Relaxed structures from a DFT study of these cases:
- imidazole adsorbed on amorphous SiO2 with 4.1 OH per nm²
- the reaction OH* + imidazole → N2C3H3* + H2O on amorphous SiO2 with 4.1 OH per nm²
- the reaction imidazole → N2C3H3* + H* (by N-H scission, opening one of the surface's Si-O bonds) on amorphous SiO2 with 4.1 OH per nm²

They can include metastable forms and reference structures, such as a clean host or a free molecule. Learned potentials proposed many of the starting structures, and made any amorphous part.

A slab (C3H16N2O60Si29), relaxed in r2SCAN+rVV10 with the first 34 atoms held:
110
Lattice="12.0481 0 0 -0.1842 12.0409 0 0 0 30" pbc="T T F"
H 6.495 8.504 6
H 1.397 2.37 6.221
H 5.891 4.253 6.189
H 11.44 11.547 6.236
O 0.269 11.59 6.618
O 0.771 2.226 6.933
O 8.161 3.645 7.092
H 10.634 4.226 7.212
Si 6.606 3.958 7.436
Si 6.571 8.685 7.449
Si 0.771 0.764 7.654
O 7.192 10.182 7.744
H 2.94 4.14 7.884
Si 9.444 3.98 8.027
O 5.941 2.668 8.148
O 7.549 7.546 8.092
O 5.076 8.57 8.086
O 2.237 0.405 8.21
O 6.488 5.182 8.481
O 9.145 0.083 8.704
O 11.695 0.874 8.784
O 9.067 5.368 8.81
O 3.884 10.753 8.875
O 9.703 2.679 8.951
Si 7.654 6.183 8.968
Si 7.948 10.878 9
Si 3.326 0.06 9.346
Si 10.2 1.178 9.301
Si 4.285 9.267 9.312
O 8.806 9.659 9.647
O 2.968 8.441 9.835
O 6.863 11.426 10.101
O 5.329 9.28 10.562
O 2.308 11.819 10.685
Si 3.032 4.34 9.306
O 3.145 5.936 9.409
Si 5.336 2.516 9.645
O 4.469 1.157 9.653
O 1.784 3.639 10.047
O 4.368 3.741 9.999
O 7.352 6.43 10.55
Si 2.929 7 10.588
O 6.519 2.604 10.75
O 10.319 1.122 10.913
Si 9.193 9.516 11.226
O 11.692 3.328 11.354
O 1.633 6.538 11.399
Si 1.258 3.342 11.551
O 4.223 7.063 11.59
O 10.646 10.09 11.594
O 8.996 3.254 11.666
O 9.033 7.998 11.717
Si 7.101 11.541 11.699
Si 10.426 2.476 11.823
Si 7.591 2.487 11.938
Si 5.003 8.444 11.938
Si 7.695 7.112 11.97
Si 1.983 0.317 12.112
O 7.952 0.914 12.081
O 1.901 1.93 12.09
O 8.141 10.385 12.1
O 0.312 11.843 12.439
O 6.456 8.03 12.516
O 1.704 4.434 12.609
O 5.843 11.408 12.708
O 4.041 9.308 12.912
Si 11.247 10.8 12.92
Si 1.567 6.081 13.02
O 8.039 6.108 13.193
O 2.804 11.719 13.219
O 10.687 2.116 13.371
O 7.046 2.919 13.401
O 1.67 7.74 13.409
H 3.464 3.696 13.759
O 10.107 11.58 13.806
O 0.158 5.831 13.881
O 11.871 9.668 13.863
Si 3.383 10.381 13.941
N 3.075 5.772 14.136
C 3.711 4.603 14.279
Si 1.013 8.747 14.441
H 8.048 10.65 14.435
Si 5.947 11.42 14.354
Si 10.227 1.035 14.463
Si 8.497 6.519 14.705
O 10.01 7.097 14.699
Si 7.266 2.098 14.801
O 6.194 0.899 14.88
O 8.726 1.408 14.934
O 2.23 9.734 14.884
O 7.192 10.496 14.857
O 4.585 10.802 14.938
C 3.708 6.669 14.979
Si 11.48 6.567 15.113
H 3.407 7.694 15.055
H 7.317 8.453 15.067
N 4.694 4.734 15.168
O 7.48 7.559 15.399
H 5.359 4.008 15.453
O 8.506 5.169 15.639
C 4.715 6.027 15.624
O 0.326 7.842 15.618
O 11.258 1.17 15.705
O 6.913 3.119 16.004
H 7.486 3.925 15.988
H 9.361 5.061 16.095
O 11.205 5.499 16.331
H 5.449 6.382 16.324
H 11.281 0.473 16.363
H 11.837 4.785 16.436

A slab (C3H16N2O60Si29), relaxed in r2SCAN+rVV10 with the first 34 atoms held:
110
Lattice="12.0481 0 0 -0.1842 12.0409 0 0 0 30" pbc="T T F"
H 6.495 8.504 6
H 1.397 2.37 6.221
H 5.891 4.253 6.189
H 11.44 11.547 6.236
O 0.269 11.59 6.618
O 0.771 2.226 6.933
O 8.161 3.645 7.092
H 10.634 4.226 7.212
Si 6.606 3.958 7.436
Si 6.571 8.685 7.449
Si 0.771 0.764 7.654
O 7.192 10.182 7.744
H 2.94 4.14 7.884
Si 9.444 3.98 8.027
O 5.941 2.668 8.148
O 7.549 7.546 8.092
O 5.076 8.57 8.086
O 2.237 0.405 8.21
O 6.488 5.182 8.481
O 9.145 0.083 8.704
O 11.695 0.874 8.784
O 9.067 5.368 8.81
O 3.884 10.753 8.875
O 9.703 2.679 8.951
Si 7.654 6.183 8.968
Si 7.948 10.878 9
Si 3.326 0.06 9.346
Si 10.2 1.178 9.301
Si 4.285 9.267 9.312
O 8.806 9.659 9.647
O 2.968 8.441 9.835
O 6.863 11.426 10.101
O 5.329 9.28 10.562
O 2.308 11.819 10.685
Si 3.013 4.292 9.329
O 3.021 5.888 9.456
O 4.472 1.162 9.661
Si 5.363 2.514 9.665
O 4.381 3.742 9.991
O 1.802 3.582 10.144
O 7.32 6.423 10.534
Si 2.854 7.017 10.567
O 6.536 2.618 10.792
O 10.351 1.099 10.903
Si 9.192 9.473 11.217
O 1.409 6.783 11.263
O 10.674 10.006 11.505
O 11.735 3.272 11.567
O 4.136 7.029 11.575
Si 1.304 3.314 11.666
O 8.999 7.961 11.716
Si 7.104 11.494 11.704
O 9.042 3.182 11.777
Si 10.452 2.364 11.921
Si 4.964 8.398 11.911
O 7.961 0.864 12.047
Si 7.607 2.439 11.997
Si 7.659 7.076 11.968
Si 2.004 0.28 12.138
O 8.169 10.359 12.105
O 1.954 1.914 12.216
O 0.33 11.785 12.387
O 6.408 7.988 12.499
O 1.723 4.577 12.62
Si 1.191 6.122 12.736
O 5.856 11.331 12.721
O 3.976 9.264 12.849
Si 11.409 10.581 12.824
O 7.955 6.028 13.154
O 11.731 6.142 13.327
O 2.761 11.635 13.276
O 10.704 1.825 13.416
O 0.201 9.325 13.39
O 7.091 2.781 13.492
O 1.975 7.195 13.687
O 10.335 11.24 13.871
Si 3.361 10.273 13.954
Si 1.159 8.446 14.368
Si 5.937 11.293 14.372
Si 10.254 0.698 14.483
H 7.988 10.386 14.462
Si 8.298 6.382 14.718
O 9.735 7.148 14.747
O 8.711 1.013 14.835
Si 11.227 6.542 14.85
O 6.171 0.764 14.923
Si 7.329 1.894 14.857
O 2.274 9.498 14.876
O 7.12 10.299 14.873
O 4.555 10.699 14.939
H 1.198 1.873 15.24
H 3.746 1.871 15.226
H 7.013 8.187 15.185
N 3.177 2.677 15.44
O 7.142 7.257 15.411
O 0.173 7.718 15.427
C 1.827 2.721 15.46
O 8.479 5 15.56
O 11.182 0.773 15.808
N 1.409 3.925 15.805
C 3.652 3.916 15.787
H -0.017 4.646 15.831
H 9.413 4.86 15.827
O 11.185 5.236 15.791
H 4.706 4.122 15.857
C 2.542 4.68 16.011
H 7.572 3.71 16.063
O 7.171 2.817 16.15
H 2.483 5.713 16.309
H 10.95 1.399 16.497

A slab (C3H16N2O60Si29), relaxed in r2SCAN+rVV10 with the first 34 atoms held:
110
Lattice="12.0481 0 0 -0.1842 12.0409 0 0 0 30" pbc="T T F"
H 6.495 8.504 6
H 1.397 2.37 6.221
H 5.891 4.253 6.189
H 11.44 11.547 6.236
O 0.269 11.59 6.618
O 0.771 2.226 6.933
O 8.161 3.645 7.092
H 10.634 4.226 7.212
Si 6.606 3.958 7.436
Si 6.571 8.685 7.449
Si 0.771 0.764 7.654
O 7.192 10.182 7.744
H 2.94 4.14 7.884
Si 9.444 3.98 8.027
O 5.941 2.668 8.148
O 7.549 7.546 8.092
O 5.076 8.57 8.086
O 2.237 0.405 8.21
O 6.488 5.182 8.481
O 9.145 0.083 8.704
O 11.695 0.874 8.784
O 9.067 5.368 8.81
O 3.884 10.753 8.875
O 9.703 2.679 8.951
Si 7.654 6.183 8.968
Si 7.948 10.878 9
Si 3.326 0.06 9.346
Si 10.2 1.178 9.301
Si 4.285 9.267 9.312
O 8.806 9.659 9.647
O 2.968 8.441 9.835
O 6.863 11.426 10.101
O 5.329 9.28 10.562
O 2.308 11.819 10.685
Si 3.014 4.294 9.329
O 3.026 5.89 9.454
O 4.472 1.16 9.658
Si 5.362 2.512 9.663
O 4.38 3.74 9.992
O 1.798 3.595 10.145
O 7.319 6.425 10.533
Si 2.854 7.018 10.567
O 6.54 2.609 10.784
O 10.347 1.1 10.905
Si 9.192 9.474 11.217
O 1.408 6.789 11.26
O 10.669 10.016 11.509
O 11.731 3.278 11.562
O 4.137 7.028 11.575
Si 1.301 3.319 11.666
O 9.001 7.961 11.719
Si 7.1 11.491 11.704
O 9.037 3.179 11.779
Si 10.452 2.367 11.922
Si 4.966 8.397 11.912
Si 7.604 2.434 11.993
Si 7.663 7.073 11.967
Si 2.002 0.286 12.138
O 7.958 0.859 12.061
O 8.161 10.352 12.106
O 1.953 1.919 12.202
O 0.323 11.801 12.386
O 6.408 7.977 12.505
O 1.71 4.587 12.623
Si 1.18 6.132 12.732
O 5.85 11.32 12.715
Si 11.397 10.604 12.827
O 3.979 9.258 12.853
O 7.968 6.013 13.14
O 11.719 6.165 13.321
O 2.758 11.626 13.266
O 10.708 1.838 13.419
O 0.19 9.35 13.399
O 7.068 2.784 13.479
O 1.963 7.204 13.689
O 10.309 11.266 13.863
Si 3.361 10.275 13.952
Si 1.151 8.463 14.366
H 7.968 10.32 14.388
Si 5.941 11.276 14.366
Si 10.247 0.722 14.492
Si 8.317 6.314 14.709
O 9.729 7.119 14.771
O 6.191 0.74 14.92
O 8.72 1.096 14.875
Si 7.3 1.909 14.85
Si 11.237 6.551 14.855
O 2.276 9.5 14.877
O 7.125 10.278 14.855
O 4.558 10.692 14.938
H 6.965 8.045 15.215
H 3.754 1.651 15.334
H 1.025 2.108 15.254
O 7.132 7.122 15.442
O 0.164 7.742 15.428
C 3.17 2.534 15.53
C 1.829 2.784 15.497
O 8.545 4.907 15.503
O 11.18 0.761 15.813
N 1.591 4.095 15.844
H 9.475 4.788 15.785
O 11.254 5.244 15.797
N 3.756 3.719 15.898
H 0.118 4.77 15.873
H 4.748 3.853 16.035
O 7.039 2.86 16.118
H 7.537 3.706 16.059
C 2.776 4.632 16.078
H 2.962 5.652 16.371
H 10.971 1.386 16.509

A slab (C3H16N2O60Si29), relaxed in r2SCAN+rVV10 with the first 34 atoms held:
110
Lattice="12.0481 0 0 -0.1842 12.0409 0 0 0 30" pbc="T T F"
H 6.495 8.504 6
H 1.397 2.37 6.221
H 5.891 4.253 6.189
H 11.44 11.547 6.236
O 0.269 11.59 6.618
O 0.771 2.226 6.933
O 8.161 3.645 7.092
H 10.634 4.226 7.212
Si 6.606 3.958 7.436
Si 6.571 8.685 7.449
Si 0.771 0.764 7.654
O 7.192 10.182 7.744
H 2.94 4.14 7.884
Si 9.444 3.98 8.027
O 5.941 2.668 8.148
O 7.549 7.546 8.092
O 5.076 8.57 8.086
O 2.237 0.405 8.21
O 6.488 5.182 8.481
O 9.145 0.083 8.704
O 11.695 0.874 8.784
O 9.067 5.368 8.81
O 3.884 10.753 8.875
O 9.703 2.679 8.951
Si 7.654 6.183 8.968
Si 7.948 10.878 9
Si 3.326 0.06 9.346
Si 10.2 1.178 9.301
Si 4.285 9.267 9.312
O 8.806 9.659 9.647
O 2.968 8.441 9.835
O 6.863 11.426 10.101
O 5.329 9.28 10.562
O 2.308 11.819 10.685
Si 3.013 4.294 9.329
O 3.025 5.89 9.454
O 4.473 1.16 9.658
Si 5.362 2.512 9.663
O 4.38 3.74 9.992
O 1.799 3.595 10.146
O 7.32 6.425 10.533
Si 2.855 7.018 10.566
O 6.541 2.61 10.783
O 10.346 1.1 10.905
Si 9.192 9.474 11.217
O 1.408 6.789 11.26
O 10.669 10.017 11.509
O 11.731 3.276 11.563
O 4.138 7.027 11.574
Si 1.302 3.319 11.668
O 9.002 7.962 11.719
Si 7.099 11.49 11.704
O 9.038 3.178 11.78
Si 10.452 2.366 11.923
Si 4.967 8.396 11.911
Si 7.603 2.435 11.993
Si 7.664 7.073 11.967
Si 2.003 0.286 12.138
O 7.957 0.859 12.062
O 8.161 10.352 12.105
O 1.955 1.919 12.203
O 0.323 11.802 12.386
O 6.409 7.976 12.505
O 1.71 4.587 12.623
Si 1.181 6.132 12.732
O 5.849 11.319 12.715
Si 11.397 10.605 12.827
O 3.979 9.256 12.854
O 7.97 6.011 13.138
O 11.719 6.166 13.321
O 2.759 11.625 13.265
O 10.707 1.837 13.421
O 0.19 9.351 13.399
O 7.065 2.786 13.477
O 1.962 7.204 13.689
O 10.308 11.267 13.862
Si 3.361 10.274 13.951
Si 1.151 8.464 14.365
H 7.969 10.323 14.391
Si 5.94 11.276 14.365
Si 10.242 0.722 14.493
Si 8.318 6.309 14.708
Si 7.296 1.91 14.848
O 9.729 7.116 14.772
O 6.187 0.741 14.917
O 8.715 1.098 14.873
Si 11.239 6.55 14.855
O 2.276 9.5 14.877
O 7.126 10.281 14.857
O 4.558 10.69 14.939
H 6.967 8.04 15.219
H 0.995 2.11 15.308
H 3.714 1.601 15.383
O 7.132 7.115 15.441
O 0.163 7.743 15.428
C 1.813 2.776 15.528
O 8.547 4.901 15.5
C 3.149 2.5 15.56
O 11.169 0.762 15.818
N 1.603 4.1 15.843
H 9.477 4.782 15.782
O 11.261 5.242 15.796
N 3.761 3.682 15.896
H 0.128 4.776 15.875
H 4.757 3.799 16.023
O 7.031 2.861 16.117
H 7.531 3.705 16.06
C 2.8 4.618 16.057
H 3.01 5.641 16.323
H 10.934 1.362 16.528

A slab (C3H16N2O60Si29), relaxed in r2SCAN+rVV10 with the first 34 atoms held:
110
Lattice="12.0481 0 0 -0.1842 12.0409 0 0 0 30" pbc="T T F"
H 6.495 8.504 6
H 1.397 2.37 6.221
H 5.891 4.253 6.189
H 11.44 11.547 6.236
O 0.269 11.59 6.618
O 0.771 2.226 6.933
O 8.161 3.645 7.092
H 10.634 4.226 7.212
Si 6.606 3.958 7.436
Si 6.571 8.685 7.449
Si 0.771 0.764 7.654
O 7.192 10.182 7.744
H 2.94 4.14 7.884
Si 9.444 3.98 8.027
O 5.941 2.668 8.148
O 7.549 7.546 8.092
O 5.076 8.57 8.086
O 2.237 0.405 8.21
O 6.488 5.182 8.481
O 9.145 0.083 8.704
O 11.695 0.874 8.784
O 9.067 5.368 8.81
O 3.884 10.753 8.875
O 9.703 2.679 8.951
Si 7.654 6.183 8.968
Si 7.948 10.878 9
Si 3.326 0.06 9.346
Si 10.2 1.178 9.301
Si 4.285 9.267 9.312
O 8.806 9.659 9.647
O 2.968 8.441 9.835
O 6.863 11.426 10.101
O 5.329 9.28 10.562
O 2.308 11.819 10.685
Si 3.025 4.299 9.329
O 3.037 5.896 9.449
O 4.47 1.162 9.657
Si 5.364 2.51 9.663
O 4.39 3.744 9.991
O 1.813 3.611 10.158
O 7.319 6.43 10.53
Si 2.858 7.018 10.566
O 6.54 2.595 10.785
O 10.347 1.101 10.904
Si 9.188 9.47 11.218
O 1.408 6.782 11.253
O 11.729 3.288 11.527
O 10.657 10.029 11.521
O 4.136 7.028 11.578
Si 1.296 3.325 11.668
O 9.004 7.957 11.72
Si 7.099 11.487 11.702
O 9.033 3.179 11.761
Si 10.452 2.381 11.903
Si 4.97 8.395 11.913
Si 7.607 2.426 11.993
Si 7.666 7.065 11.97
Si 1.999 0.291 12.137
O 7.964 0.849 12.068
O 8.154 10.343 12.108
O 1.947 1.926 12.209
O 0.314 11.816 12.379
O 6.411 7.974 12.505
O 1.675 4.587 12.649
Si 1.156 6.138 12.726
O 5.843 11.306 12.703
Si 11.384 10.63 12.833
O 3.98 9.251 12.859
O 7.966 5.991 13.126
O 11.691 6.187 13.309
O 2.748 11.617 13.261
O 10.725 1.877 13.404
O 0.18 9.376 13.408
O 7.088 2.772 13.481
O 1.937 7.204 13.691
Si 3.359 10.274 13.95
O 10.306 11.302 13.878
H 7.94 10.243 14.313
Si 1.137 8.475 14.363
Si 5.948 11.252 14.351
Si 10.285 0.78 14.493
Si 8.295 6.235 14.717
Si 11.215 6.566 14.846
O 9.694 7.079 14.782
O 7.124 10.238 14.829
O 6.244 0.707 14.904
O 8.766 1.137 14.922
Si 7.325 1.903 14.856
O 2.272 9.499 14.878
O 4.555 10.697 14.936
H 6.952 7.974 15.219
O 7.105 7.048 15.445
O 0.136 7.76 15.418
O 8.629 4.857 15.474
O 11.291 0.978 15.75
H 1.36 2.219 15.793
H 7.947 4.208 15.785
O 11.431 5.282 15.814
H 3.955 1.251 15.896
C 2.307 2.72 15.903
H 10.621 4.762 15.939
C 3.593 2.263 15.958
N 2.397 4.084 16.027
H 1.602 4.709 16.048
O 7.054 2.889 16.099
N 4.457 3.324 16.112
C 3.704 4.409 16.148
H 6.04 3.123 16.178
H 4.06 5.421 16.253
H 11.134 0.482 16.555

A slab (C3H16N2O60Si29), relaxed in r2SCAN+rVV10 with the first 34 atoms held:
110
Lattice="12.0481 0 0 -0.1842 12.0409 0 0 0 30" pbc="T T F"
H 6.495 8.504 6
H 1.397 2.37 6.221
H 5.891 4.253 6.189
H 11.44 11.547 6.236
O 0.269 11.59 6.618
O 0.771 2.226 6.933
O 8.161 3.645 7.092
H 10.634 4.226 7.212
Si 6.606 3.958 7.436
Si 6.571 8.685 7.449
Si 0.771 0.764 7.654
O 7.192 10.182 7.744
H 2.94 4.14 7.884
Si 9.444 3.98 8.027
O 5.941 2.668 8.148
O 7.549 7.546 8.092
O 5.076 8.57 8.086
O 2.237 0.405 8.21
O 6.488 5.182 8.481
O 9.145 0.083 8.704
O 11.695 0.874 8.784
O 9.067 5.368 8.81
O 3.884 10.753 8.875
O 9.703 2.679 8.951
Si 7.654 6.183 8.968
Si 7.948 10.878 9
Si 3.326 0.06 9.346
Si 10.2 1.178 9.301
Si 4.285 9.267 9.312
O 8.806 9.659 9.647
O 2.968 8.441 9.835
O 6.863 11.426 10.101
O 5.329 9.28 10.562
O 2.308 11.819 10.685
Si 3.03 4.341 9.307
O 3.136 5.936 9.418
Si 5.335 2.517 9.646
O 4.468 1.158 9.653
O 1.784 3.638 10.049
O 4.369 3.743 9.998
O 7.349 6.43 10.549
Si 2.925 7.003 10.596
O 6.516 2.604 10.753
O 10.32 1.12 10.912
Si 9.195 9.514 11.226
O 11.69 3.33 11.352
O 1.633 6.546 11.417
Si 1.256 3.344 11.553
O 4.222 7.067 11.594
O 10.65 10.087 11.59
O 8.996 3.255 11.661
O 9.031 7.996 11.717
Si 7.106 11.541 11.699
Si 10.425 2.475 11.82
Si 7.593 2.488 11.937
Si 5.003 8.448 11.939
Si 7.692 7.113 11.968
Si 1.986 0.318 12.112
O 7.955 0.915 12.081
O 1.898 1.932 12.092
O 8.145 10.384 12.098
O 0.318 11.838 12.442
O 6.456 8.032 12.516
O 1.699 4.434 12.614
O 5.851 11.408 12.711
O 4.045 9.316 12.912
Si 11.253 10.793 12.918
Si 1.573 6.077 13.037
O 8.03 6.105 13.192
O 2.816 11.73 13.218
O 10.685 2.108 13.365
O 7.057 2.921 13.404
O 1.686 7.733 13.437
H 3.442 3.674 13.786
O 11.88 9.652 13.847
O 10.111 11.572 13.801
O 0.177 5.827 13.92
Si 3.393 10.394 13.942
N 3.092 5.761 14.135
C 3.71 4.585 14.288
Si 1.028 8.759 14.449
Si 5.962 11.421 14.357
Si 10.241 1.019 14.462
H 8.073 10.673 14.481
Si 8.514 6.529 14.69
O 10.034 7.078 14.65
Si 7.285 2.101 14.803
O 6.218 0.899 14.884
O 8.751 1.425 14.947
O 2.242 9.748 14.885
O 7.202 10.492 14.861
O 4.597 10.808 14.939
C 3.749 6.662 14.954
H 3.463 7.693 15.013
Si 11.498 6.591 15.131
H 7.36 8.481 15.066
N 4.706 4.714 15.165
O 7.521 7.584 15.393
H 5.364 3.985 15.453
O 8.52 5.185 15.64
C 4.753 6.015 15.597
O 0.337 7.868 15.639
O 11.267 0.995 15.71
O 6.93 3.123 16.006
H 7.494 3.933 15.982
H 11.462 1.823 16.152
H 9.334 5.12 16.165
H 5.503 6.371 16.28
O 11.232 5.572 16.397
H 11.763 5.709 17.183

A slab (C3H14N2O59Si29), relaxed in r2SCAN+rVV10 with the first 34 atoms held:
107
Lattice="12.0481 0 0 -0.1842 12.0409 0 0 0 30" pbc="T T F"
H 6.495 8.504 6
H 1.397 2.37 6.221
H 5.891 4.253 6.189
H 11.44 11.547 6.235
O 0.269 11.591 6.618
O 0.771 2.226 6.933
O 8.161 3.645 7.092
H 10.633 4.226 7.212
Si 6.606 3.958 7.436
Si 6.571 8.685 7.449
Si 0.771 0.764 7.654
O 7.192 10.182 7.744
H 2.94 4.14 7.884
Si 9.444 3.98 8.027
O 5.941 2.668 8.148
O 7.549 7.546 8.092
O 5.076 8.57 8.086
O 2.237 0.405 8.21
O 6.488 5.182 8.481
O 9.145 0.083 8.704
O 11.695 0.874 8.784
O 9.067 5.368 8.81
O 3.884 10.753 8.875
O 9.703 2.679 8.951
Si 7.654 6.183 8.968
Si 7.948 10.878 9.001
Si 3.326 0.06 9.346
Si 10.2 1.178 9.301
Si 4.285 9.267 9.312
O 8.806 9.659 9.647
O 2.968 8.441 9.835
O 6.863 11.426 10.101
O 5.329 9.28 10.562
O 2.308 11.819 10.685
Si 3.016 4.287 9.329
O 2.996 5.882 9.464
O 4.468 1.166 9.662
Si 5.361 2.515 9.661
O 4.391 3.752 9.989
O 1.821 3.544 10.14
O 7.32 6.353 10.555
Si 2.848 7.018 10.572
O 6.534 2.61 10.793
O 10.351 1.09 10.904
Si 9.202 9.462 11.207
O 1.405 6.782 11.278
O 9.037 7.916 11.549
O 10.674 10.013 11.514
O 11.757 3.256 11.56
O 4.138 7.022 11.569
O 9.055 3.179 11.732
Si 1.328 3.286 11.664
Si 7.108 11.47 11.711
Si 10.464 2.365 11.903
Si 4.986 8.38 11.908
Si 7.63 2.432 11.964
Si 7.714 7.072 11.954
Si 2.004 0.258 12.142
O 7.954 0.853 12.067
O 8.164 10.33 12.094
O 1.965 1.892 12.236
O 0.324 11.78 12.379
O 6.436 7.968 12.468
O 1.753 4.554 12.608
Si 1.185 6.083 12.732
O 5.86 11.323 12.742
Si 11.416 10.565 12.83
O 4.009 9.226 12.881
O 8.105 6.184 13.245
O 11.723 6.041 13.337
O 2.74 11.571 13.266
O 10.676 1.85 13.413
O 0.22 9.314 13.385
O 7.172 2.806 13.485
O 1.941 7.147 13.717
O 10.402 11.256 13.913
Si 3.354 10.231 13.964
O 8.939 8.494 14.286
Si 1.125 8.408 14.381
H 8.251 9.163 14.442
Si 5.904 11.355 14.39
Si 10.32 0.713 14.492
Si 8.522 6.968 14.65
Si 7.421 1.87 14.791
O 6.184 0.846 14.911
O 8.749 0.932 14.877
Si 11.438 6.26 14.947
O 2.269 9.444 14.889
O 4.537 10.726 14.941
O 7.16 10.501 14.971
O 9.86 6.232 15.216
H 7.896 11.053 15.259
O 0.092 7.686 15.411
H 6.115 4.457 15.481
O 0.119 5.027 15.708
O 7.319 6.997 15.704
H 0.004 0.857 15.923
O 11.099 0.942 15.889
N 7.492 2.949 16.139
C 6.805 4.125 16.242
H 7.254 6.371 16.456
H 0.427 5.161 16.605
C 8.316 2.892 17.256
N 7.135 4.802 17.314
H 8.993 2.07 17.414
C 8.08 4.035 17.958
H 8.534 4.36 18.88

A slab (C3H14N2O59Si29), relaxed in r2SCAN+rVV10 with the first 34 atoms held:
107
Lattice="12.0481 0 0 -0.1842 12.0409 0 0 0 30" pbc="T T F"
H 6.495 8.504 6
H 1.397 2.37 6.221
H 5.891 4.253 6.189
H 11.44 11.547 6.236
O 0.269 11.59 6.618
O 0.771 2.226 6.933
O 8.161 3.645 7.092
H 10.634 4.226 7.212
Si 6.606 3.958 7.436
Si 6.571 8.685 7.449
Si 0.771 0.764 7.654
O 7.192 10.182 7.744
H 2.94 4.14 7.884
Si 9.444 3.98 8.027
O 5.941 2.668 8.148
O 7.549 7.546 8.092
O 5.076 8.57 8.086
O 2.237 0.405 8.21
O 6.488 5.182 8.481
O 9.145 0.083 8.704
O 11.695 0.874 8.784
O 9.067 5.368 8.81
O 3.884 10.753 8.875
O 9.703 2.679 8.951
Si 7.654 6.183 8.968
Si 7.948 10.878 9.001
Si 3.326 0.06 9.347
Si 10.2 1.178 9.301
Si 4.285 9.267 9.312
O 8.806 9.659 9.647
O 2.968 8.441 9.835
O 6.863 11.426 10.101
O 5.329 9.28 10.562
O 2.308 11.819 10.685
Si 3.022 4.289 9.331
O 3.008 5.883 9.472
O 4.469 1.163 9.661
Si 5.363 2.509 9.659
O 4.396 3.748 9.992
O 1.824 3.552 10.141
O 7.312 6.333 10.561
Si 2.847 7.02 10.578
O 6.549 2.592 10.774
O 10.36 1.095 10.902
Si 9.223 9.455 11.196
O 1.404 6.777 11.283
O 11.75 3.276 11.545
O 9.043 7.902 11.493
O 10.692 9.998 11.515
O 4.135 7.03 11.58
Si 1.321 3.292 11.661
Si 7.124 11.452 11.716
O 9.052 3.167 11.772
Si 10.474 2.363 11.91
Si 7.718 7.086 11.937
Si 4.984 8.389 11.911
O 7.986 0.831 12.047
Si 7.629 2.4 11.958
Si 2.003 0.26 12.143
O 8.182 10.31 12.09
O 1.951 1.894 12.228
O 0.331 11.763 12.382
O 6.44 7.974 12.46
O 1.746 4.553 12.616
Si 1.191 6.088 12.746
Si 11.424 10.553 12.84
O 5.913 11.305 12.787
O 4.026 9.241 12.893
O 8.147 6.279 13.275
O 2.751 11.584 13.264
O 10.741 1.843 13.407
O 11.742 6.052 13.384
O 0.23 9.307 13.403
O 7.092 2.739 13.456
O 1.966 7.154 13.711
O 10.405 11.254 13.916
Si 3.36 10.25 13.971
O 9.248 8.583 14.151
H 8.723 9.376 14.342
Si 1.149 8.406 14.39
Si 5.951 11.264 14.439
Si 10.345 0.718 14.495
Si 8.646 7.142 14.6
Si 7.416 1.863 14.791
O 8.81 1.06 14.88
H 6.44 4.663 14.933
O 2.279 9.456 14.894
O 6.287 0.737 14.989
Si 11.461 6.273 15.004
O 7.138 10.31 14.994
O 4.528 10.732 14.966
O 9.87 6.289 15.244
O 0.148 7.678 15.442
H 6.911 9.441 15.367
O 7.446 7.435 15.641
O 11.207 0.95 15.847
H 11.75 4.234 15.899
C 6.893 4.344 15.858
O 0.107 5.103 15.877
N 7.369 3.073 16.037
H 11.92 0.345 16.054
H 7.21 6.703 16.278
N 7.094 5.1 16.908
C 7.909 3.051 17.315
H 8.367 2.163 17.716
C 7.733 4.3 17.83
H 8.028 4.675 18.795

A slab (H12O60Si29), relaxed in r2SCAN+rVV10 with the first 34 atoms held:
101
Lattice="12.0481 0 0 -0.1842 12.0409 0 0 0 30" pbc="T T F"
H 6.495 8.504 6
H 1.397 2.37 6.221
H 5.891 4.253 6.189
H 11.44 11.547 6.236
O 0.269 11.59 6.618
O 0.771 2.226 6.933
O 8.161 3.645 7.092
H 10.634 4.226 7.212
Si 6.606 3.958 7.436
Si 6.571 8.685 7.449
Si 0.771 0.764 7.654
O 7.192 10.182 7.744
H 2.94 4.14 7.884
Si 9.444 3.98 8.027
O 5.941 2.668 8.148
O 7.549 7.546 8.092
O 5.076 8.57 8.086
O 2.237 0.405 8.21
O 6.488 5.182 8.481
O 9.145 0.083 8.704
O 11.695 0.874 8.784
O 9.067 5.368 8.81
O 3.884 10.753 8.875
O 9.703 2.679 8.951
Si 7.654 6.183 8.968
Si 7.948 10.878 9
Si 3.326 0.06 9.346
Si 10.2 1.178 9.301
Si 4.285 9.267 9.312
O 8.806 9.659 9.647
O 2.968 8.441 9.835
O 6.863 11.426 10.101
O 5.329 9.28 10.562
O 2.308 11.819 10.685
Si 3.025 4.284 9.323
O 3.033 5.882 9.445
O 4.473 1.162 9.66
Si 5.369 2.51 9.666
O 4.391 3.742 9.994
O 1.814 3.561 10.124
O 7.333 6.416 10.542
Si 2.856 7.012 10.552
O 6.549 2.622 10.783
O 10.348 1.095 10.903
O 1.4 6.767 11.227
Si 9.177 9.496 11.22
O 11.752 3.263 11.546
O 10.648 10.045 11.512
Si 1.322 3.286 11.646
O 4.129 7.025 11.571
O 9.021 7.971 11.699
Si 7.079 11.498 11.718
O 9.057 3.182 11.766
Si 10.466 2.361 11.915
Si 4.964 8.393 11.912
Si 7.618 2.444 11.99
Si 7.687 7.094 11.959
Si 1.991 0.266 12.136
O 7.953 0.867 12.055
O 8.119 10.337 12.101
O 1.967 1.9 12.215
O 0.303 11.804 12.351
O 6.402 7.949 12.506
O 1.757 4.555 12.591
Si 1.179 6.079 12.68
O 5.818 11.366 12.728
Si 11.384 10.619 12.829
O 3.996 9.229 12.891
O 8.05 6.071 13.163
O 11.708 6.015 13.265
O 2.703 11.564 13.259
O 10.728 1.85 13.415
O 0.154 9.345 13.401
O 7.11 2.836 13.476
O 1.896 7.163 13.67
O 10.346 11.284 13.894
Si 3.33 10.244 13.972
Si 1.08 8.416 14.352
Si 5.891 11.382 14.391
Si 10.248 0.742 14.495
H 7.344 9.668 14.572
Si 8.42 6.45 14.695
O 8.713 1.076 14.833
Si 7.342 1.954 14.849
O 8.288 8.075 14.826
O 6.162 0.853 14.934
Si 11.48 6.18 14.889
O 2.238 9.425 14.872
O 7.155 10.549 14.927
O 4.502 10.756 14.938
O 9.898 6.015 15.155
O 0.026 7.645 15.346
H 8.803 8.501 15.518
H 0.031 4.146 15.635
H 6.479 5.846 15.622
O 0.256 5.075 15.728
O 7.418 5.66 15.713
O 11.164 0.937 15.821
H 7.412 3.875 16.012
O 7.309 2.917 16.128
H 10.71 1.003 16.663
